Relaxed surfaces of GdAsTe (Pnma)

Miller indices refer to the conventional cell with roughly a = 7.6 Å, b = 4.1 Å, c = 9.9 Å. A slab's termination, or an adsorbate's site, needn't be the most stable one. Unless it was free, the lattice is the bulk crystal's, which may come from another functional.

A (001) slab with Te4 beyond the crystal's formula (As10Gd10Te14), relaxed in r2SCAN+rVV10:
34
Lattice="7.5802 0 0 0 8.1218 0 0 0 33.2954" pbc="T T F"
Te 0.657 1.015 8.206
As 6.603 1.015 10.084
Te 4.778 2.972 10.416
Te 4.778 7.18 10.416
Gd 2.285 1.015 10.907
Te 0.807 3.121 12.506
Te 0.807 7.031 12.506
Gd 5.985 5.076 12.566
Gd 6.051 1.015 12.819
As 3.25 5.076 13.672
As 3.245 1.015 13.804
As 4.654 3.073 14.587
As 4.654 7.079 14.587
Te 7.024 5.076 15.639
Te 7.104 1.015 15.733
Gd 1.861 3.06 15.66
Gd 1.861 7.092 15.66
Te 3.314 1.015 17.55
Gd 5.651 3.06 17.622
Te 3.234 5.076 17.643
Gd 5.651 7.092 17.622
As 0.864 3.073 18.696
As 0.864 7.079 18.696
As 7.035 1.015 19.479
As 7.04 5.076 19.611
Gd 2.261 1.015 20.464
Gd 2.195 5.076 20.716
Te 4.597 3.121 20.777
Te 4.597 7.031 20.777
Gd 6.076 1.015 22.375
Te 0.988 2.972 22.866
Te 0.988 7.18 22.866
As 2.814 1.015 23.199
Te 4.448 1.015 25.076

A (001) slab with As2Te4 beyond the crystal's formula (As12Gd10Te14), relaxed in r2SCAN+rVV10:
36
Lattice="4.0609 0 0 0 15.1604 0 0 0 33.2954" pbc="T T F"
Te 1.015 9.023 7.789
As 3.046 10.643 8.433
As 1.015 12.34 9.809
Te 3.046 14.05 10.329
Te 3.046 6.884 10.618
Gd 1.015 9.227 10.864
Te 3.046 3.069 12.445
Gd 1.015 5.503 12.592
Te 3.046 10.661 12.737
Gd 1.015 13.022 12.742
As 1.015 0.714 13.586
As 1.015 8.269 13.838
As 3.046 14.474 14.507
As 3.046 6.844 14.581
Gd 3.046 2.082 15.548
Te 1.015 4.459 15.593
Gd 3.046 9.64 15.779
Te 1.015 12.058 15.793
Te 1.015 0.701 17.548
Gd 3.046 5.807 17.537
Te 1.015 8.217 17.639
Gd 3.046 13.482 17.743
As 3.046 3.012 18.639
As 3.046 10.71 18.854
As 1.015 4.433 19.425
As 1.015 12.123 19.742
Gd 1.015 1.677 20.612
Te 3.046 6.869 20.589
Gd 1.015 9.251 20.632
Te 3.046 14.431 20.805
Gd 1.015 5.375 22.409
Te 3.046 3.033 22.614
Te 3.046 10.213 23.077
As 1.015 8.49 23.542
As 3.046 6.745 24.871
Te 1.015 5.121 25.486

A (001) slab with Te4 beyond the crystal's formula (As4Gd4Te8), relaxed in r2SCAN+rVV10:
16
Lattice="4.0609 0 0 0 7.5802 0 0 0 33.2954" pbc="T T F"
Te 3.046 5.239 9.655
Te 1.015 3.692 10.955
Te 1.015 0.411 12.516
Gd 3.046 5.746 12.77
As 3.046 2.916 13.694
As 1.015 4.279 14.619
Gd 1.015 1.416 15.575
Te 3.046 6.643 15.797
Te 3.046 2.853 17.502
Gd 1.015 5.204 17.724
As 1.015 0.488 18.68
As 3.046 6.706 19.605
Gd 3.046 1.956 20.528
Te 1.015 4.2 20.783
Te 1.015 7.481 22.343
Te 3.046 1.447 23.643

A (001) slab with As2Te2 beyond the crystal's formula (As10Gd8Te10), relaxed in r2SCAN+rVV10:
28
Lattice="7.5802 0 0 0 8.1218 0 0 0 28.3129" pbc="T T F"
Te 1.265 3.06 7.746
As 2.819 1.259 8.781
As 2.824 4.852 8.792
As 4.257 3.051 9.562
Te 6.776 0.936 10.566
Te 6.768 5.154 10.562
Gd 1.566 7.099 10.765
Gd 1.523 3.051 10.876
Gd 5.509 3.045 12.511
Te 3.124 0.967 12.592
Te 3.113 5.118 12.649
Gd 5.575 7.105 12.658
As 0.672 3.047 13.785
As 0.751 7.097 13.769
As 6.831 1.025 14.544
As 6.91 5.075 14.528
Gd 2.007 1.017 15.654
Te 4.468 3.004 15.664
Te 4.458 7.155 15.721
Gd 2.073 5.077 15.802
Gd 6.059 5.071 17.437
Gd 6.016 1.023 17.547
Te 0.805 7.186 17.747
Te 0.814 2.968 17.751
As 3.325 5.071 18.751
As 4.757 3.27 19.521
As 4.764 6.862 19.532
Te 6.317 5.06 20.567

A (001) slab with Te2 beyond the crystal's formula (As10Gd10Te12), relaxed in r2SCAN+rVV10:
32
Lattice="7.5802 0 0 0 8.1218 0 0 0 29.5483" pbc="T T F"
As 6.323 1.015 7.954
Te 4.624 2.929 8.604
Te 4.624 7.224 8.604
Gd 2.138 1.015 9.245
Te 0.65 3.153 10.648
Te 0.65 6.999 10.648
Gd 5.82 5.076 10.721
Gd 5.901 1.015 10.843
As 3.105 5.076 11.825
As 3.123 1.015 11.978
As 4.527 3.072 12.716
As 4.527 7.08 12.716
Te 6.961 1.015 13.832
Gd 1.719 3.051 13.797
Te 6.874 5.076 13.779
Gd 1.719 7.101 13.797
Te 3.17 1.015 15.716
Gd 5.509 3.052 15.75
Gd 5.509 7.101 15.75
Te 3.084 5.076 15.769
As 0.737 3.072 16.831
As 0.737 7.08 16.831
As 6.913 1.015 17.569
As 6.895 5.076 17.722
Gd 2.111 1.015 18.704
Gd 2.03 5.076 18.826
Te 4.44 3.153 18.9
Te 4.44 6.999 18.9
Gd 5.926 1.015 20.301
Te 0.832 2.929 20.943
Te 0.832 7.223 20.943
As 2.53 1.015 21.593

A (001) slab with Gd2Te4 beyond the crystal's formula (As8Gd10Te12), relaxed in r2SCAN+rVV10:
30
Lattice="7.5802 0 0 0 8.1218 0 0 0 27.3592" pbc="T T F"
Te 4.614 3.103 7.602
Te 4.614 7.049 7.602
Gd 2.4 5.076 8.091
Te 0.637 2.995 9.517
Te 0.637 7.157 9.517
Gd 5.725 1.015 9.569
Gd 5.853 5.076 9.695
As 3.009 1.015 10.763
As 3.075 5.076 10.904
As 4.459 3.027 11.63
As 4.459 7.125 11.63
Te 6.799 1.015 12.667
Gd 1.646 3.034 12.699
Te 6.845 5.076 12.716
Gd 1.646 7.118 12.699
Te 3.054 5.076 14.64
Te 3.009 1.015 14.689
Gd 5.437 3.034 14.658
Gd 5.437 7.118 14.658
As 0.669 3.027 15.726
As 0.669 7.125 15.726
As 6.865 5.076 16.452
As 6.799 1.015 16.593
Gd 2.063 5.076 17.661
Gd 1.935 1.015 17.788
Te 4.428 2.995 17.839
Te 4.428 7.157 17.839
Gd 6.191 5.076 19.265
Te 0.824 3.103 19.754
Te 0.824 7.049 19.754

A (001) slab with As2Te4 beyond the crystal's formula (As10Gd8Te12), relaxed in r2SCAN+rVV10:
30
Lattice="7.5802 0 0 0 8.1218 0 0 0 28.3129" pbc="T T F"
Te 2.211 3.674 7.823
Te 2.209 6.481 7.833
As 3.038 1.018 9.053
As 4.386 2.976 9.204
As 4.388 7.182 9.211
Te 6.791 1.023 10.527
Te 6.932 5.072 10.591
Gd 1.645 2.98 10.835
Gd 1.648 7.177 10.843
Gd 5.567 7.086 12.538
Gd 5.567 3.068 12.569
Te 3.147 5.071 12.574
Te 3.146 1.024 12.731
As 0.716 3.044 13.787
As 0.713 7.109 13.784
As 6.871 1.014 14.53
As 6.868 5.079 14.526
Te 4.438 7.099 15.583
Te 4.438 3.052 15.739
Gd 2.017 5.055 15.744
Gd 2.017 1.037 15.775
Gd 5.937 0.946 17.47
Gd 5.94 5.143 17.478
Te 0.654 3.05 17.724
Te 0.795 7.1 17.787
As 3.197 0.943 19.103
As 3.198 5.146 19.11
As 4.545 7.105 19.258
Te 5.375 1.642 20.481
Te 5.374 4.45 20.49

A (001) slab with Te2 beyond the crystal's formula (As4Gd4Te6), relaxed in r2SCAN+rVV10:
14
Lattice="4.0609 0 0 0 7.5802 0 0 0 28.3129" pbc="T T F"
Te 1.015 1.338 7.711
As 3.046 2.843 8.615
Te 3.046 6.654 10.595
Gd 1.015 1.445 10.746
Te 3.046 3.106 12.537
Gd 1.015 5.533 12.669
As 1.015 0.704 13.753
As 3.046 6.888 14.56
Gd 3.046 2.059 15.644
Te 1.015 4.488 15.775
Gd 3.046 6.146 17.567
Te 1.015 0.937 17.716
As 1.015 4.749 19.698
Te 3.046 6.252 20.602

A (001) slab with As2 beyond the crystal's formula (As6Gd4Te4), relaxed in r2SCAN+rVV10:
14
Lattice="4.0609 0 0 0 7.5802 0 0 0 26.1238" pbc="T T F"
As 1.015 0.753 7.594
As 3.046 7.126 8.467
Te 1.015 4.446 9.407
Gd 3.046 2.158 9.828
Gd 3.046 5.813 11.391
Te 1.015 0.66 11.627
As 3.046 3.061 12.727
As 1.015 4.519 13.407
Te 3.046 6.92 14.507
Gd 1.015 1.768 14.743
Gd 1.015 5.423 16.306
Te 3.046 3.135 16.727
As 1.015 0.455 17.666
As 3.046 6.826 18.539

A (001) slab with As4Te4 beyond the crystal's formula (As12Gd8Te12), relaxed in r2SCAN+rVV10:
32
Lattice="8.1218 0 0 4.0609 7.5802 0 0 0 28.3129" pbc="T T F"
Te 5.429 4.457 7.535
Te 8.463 5.112 7.578
As 4.798 6.971 7.556
As 10.836 6.442 8.688
As 7.333 6.914 9.036
As 5.282 0.68 9.39
Te 3.063 2.939 10.584
Gd 5.131 5.308 10.607
Te 7.222 2.996 10.674
Gd 9.191 5.351 10.846
Gd 5.125 1.717 12.55
Te 7.105 6.893 12.601
Te 11.283 6.896 12.588
Gd 1.089 1.761 12.703
As 5.117 4.494 13.719
As 9.21 4.5 13.796
As 7.154 3.087 14.522
As 3.11 3.089 14.595
Gd 7.157 5.821 15.63
Te 5.085 0.69 15.658
Gd 11.227 5.867 15.75
Te 1.125 0.684 15.78
Gd 7.143 2.235 17.472
Te 5.179 4.589 17.646
Gd 3.104 2.272 17.7
Te 9.156 4.637 17.727
As 11.356 6.9 18.919
As 5.284 0.659 19.263
As 0.656 1.141 19.634
As 2.741 0.603 20.744
Te 6.395 2.458 20.74
Te 3.373 3.118 20.775
